Relaxed structures: Immm RbO(011) on P42/mnm TiO2(100)

3 cells of RbO(011) on 4 of TiO2(100), with [3-11] along [01-2]; the film is strained by −0.3% and −4.8% in the plane and +2.1% along its normal. The learned potential PET-MAD placed the film on the substrate, for up to three pairs of terminations. DFT then relaxed up to 6 Å on each side of the interface, with the rest of the substrate held and the rest of the film rigid, and the same atoms of each slab alone.

The interface (88 O, 24 Rb and 32 Ti atoms), relaxed in r2SCAN+rVV10:
144
Lattice="5.9148 4.5875 0 -5.9148 4.5875 0 0 0 50.4" pbc="T T F"
O -0.002 1.715 6.768
O -2.959 6.302 6.768
O -0.002 6.302 6.768
O 2.956 6.302 6.768
Ti -1.482 2.211 7.743
Ti 1.475 2.211 7.743
Ti -1.482 6.798 7.743
Ti 1.475 6.798 7.743
O -2.955 3.413 8.524
O 0.003 3.413 8.524
O 2.96 3.413 8.524
O 0.003 8 8.524
O -4.435 5.592 9.111
O -1.478 5.592 9.111
O 1.48 5.592 9.111
O 4.437 5.592 9.111
Ti -2.967 4.555 9.985
Ti -0.01 4.555 9.985
Ti 2.948 4.555 9.985
Ti -0.01 9.142 9.985
O -4.437 3.74 10.879
O -1.479 3.74 10.879
O 1.478 3.74 10.879
O 4.436 3.74 10.879
O 0.001 1.45 11.393
O -2.957 6.037 11.393
O 0 6.037 11.393
O 2.958 6.037 11.393
Ti -1.479 2.294 12.298
Ti 1.479 2.294 12.298
Ti -1.479 6.881 12.298
Ti 1.479 6.881 12.298
O -2.957 3.192 13.196
O 0 3.192 13.196
O 2.957 3.192 13.196
O 0 7.779 13.196
O -4.436 5.485 13.694
O -1.479 5.485 13.694
O 1.479 5.485 13.694
O 4.436 5.485 13.694
Ti 0 0 14.592
Ti -2.957 4.588 14.592
Ti 0 4.588 14.592
Ti 2.957 4.588 14.592
O -4.436 3.689 15.49
O -1.479 3.69 15.49
O 1.479 3.689 15.49
O 4.436 3.689 15.49
O 0 1.396 15.987
O -2.957 5.983 15.987
O 0 5.983 15.987
O 2.957 5.983 15.987
Ti -1.479 2.294 16.885
Ti 1.479 2.294 16.885
Ti -1.479 6.881 16.885
Ti 1.479 6.881 16.885
O -2.957 3.192 17.783
O 0 3.192 17.783
O 2.957 3.192 17.783
O 0 7.779 17.783
O -4.436 5.485 18.281
O -1.479 5.485 18.281
O 1.479 5.485 18.281
O 4.436 5.485 18.281
Ti 0 0 19.179
Ti -2.957 4.588 19.179
Ti 0 4.588 19.179
Ti 2.957 4.588 19.179
O -4.436 3.72 20.099
O -1.479 3.722 20.1
O 1.478 3.72 20.099
O 4.436 3.718 20.098
O -0.001 1.423 20.616
O -2.958 6.007 20.616
O 0.001 6.007 20.616
O 2.958 6.01 20.616
Ti -1.478 2.29 21.476
Ti 1.478 2.287 21.474
Ti -1.478 6.871 21.47
Ti 1.48 6.874 21.473
O -2.957 3.31 22.396
O 0 3.311 22.396
O 2.957 3.307 22.382
O 0 7.894 22.382
O -4.433 5.706 22.974
O -1.479 5.704 22.981
O 1.475 5.706 22.975
O 4.436 5.708 22.97
Ti -2.955 4.541 23.724
Ti -0.002 4.541 23.725
Ti 2.956 4.536 23.708
Ti 0.002 9.124 23.707
O 4.437 4.043 24.735
O -4.441 4.048 24.756
O -1.479 4.049 24.783
O 1.484 4.047 24.758
Rb -3.455 2.755 27.111
Rb 0.442 2.753 27.104
Rb -1.51 7.301 27.166
O -3.494 5.539 28.012
O 0.477 5.542 28.01
O 4.408 5.545 28.015
O -1.506 1.962 29.073
O 2.423 1.958 29.072
O 0.476 6.546 29.071
Rb -5.454 4.673 29.648
Rb -1.506 4.676 29.645
Rb 2.438 4.673 29.645
Rb -1.468 2.02 31.961
Rb 2.474 2.021 31.962
Rb 0.505 6.608 31.961
O -5.413 4.791 32.538
O -1.469 4.791 32.538
O 2.474 4.791 32.538
O 0.505 1.144 33.72
O -1.466 5.731 33.72
O 2.477 5.731 33.72
Rb -3.439 3.93 34.294
Rb 0.505 3.93 34.294
Rb 4.448 3.93 34.294
Rb 0.501 1.246 36.602
Rb -1.471 5.833 36.602
Rb 2.473 5.833 36.602
O -3.441 4.037 37.172
O 0.502 4.037 37.172
O 4.446 4.037 37.172
O -3.438 4.977 38.354
O 0.505 4.977 38.354
O 4.448 4.977 38.354
Rb -1.467 3.175 38.928
Rb 2.476 3.175 38.928
Rb 0.505 7.763 38.928
Rb -3.456 5.082 41.232
Rb 0.487 5.082 41.232
Rb 4.43 5.082 41.232
O -1.485 3.249 41.828
O 2.459 3.249 41.828
O 0.487 7.837 41.828
O -5.425 4.26 42.956
O -1.482 4.26 42.956
O 2.461 4.26 42.956
Rb 0.493 2.456 43.58
Rb -1.479 7.043 43.58
Rb 2.464 7.043 43.58

The strained slab of Immm RbO(011) alone (24 O and 24 Rb atoms), relaxed in r2SCAN+rVV10:
48
Lattice="5.9148 4.5875 0 -5.9148 4.5875 0 0 0 30.24" pbc="T T F"
Rb -3.428 2.712 6.992
Rb 0.514 2.714 6.992
Rb -1.455 7.301 6.99
O -3.427 5.486 7.626
O 0.516 5.484 7.629
O 4.459 5.484 7.629
O -1.456 1.939 8.719
O 2.488 1.94 8.716
O 0.516 6.527 8.718
Rb -5.397 4.678 9.349
Rb -1.456 4.678 9.349
Rb 2.488 4.676 9.351
Rb -1.454 2.015 11.641
Rb 2.49 2.015 11.642
Rb 0.518 6.603 11.642
O -5.397 4.789 12.21
O -1.454 4.789 12.21
O 2.489 4.789 12.21
O 0.52 1.141 13.392
O -1.451 5.729 13.392
O 2.492 5.729 13.392
Rb -3.424 3.927 13.966
Rb 0.52 3.927 13.966
Rb 4.463 3.927 13.966
Rb 0.516 1.244 16.273
Rb -1.456 5.831 16.273
Rb 2.488 5.831 16.273
O -3.426 4.035 16.844
O 0.517 4.035 16.844
O 4.461 4.035 16.844
O -3.423 4.975 18.026
O 0.52 4.975 18.026
O 4.463 4.975 18.026
Rb -1.452 3.173 18.6
Rb 2.491 3.173 18.6
Rb 0.52 7.761 18.6
Rb -3.441 5.08 20.904
Rb 0.502 5.08 20.904
Rb 4.445 5.08 20.904
O -1.47 3.247 21.499
O 2.474 3.247 21.499
O 0.502 7.834 21.499
O -5.41 4.258 22.628
O -1.467 4.258 22.628
O 2.477 4.258 22.628
Rb 0.508 2.453 23.251
Rb -1.464 7.041 23.251
Rb 2.479 7.041 23.251
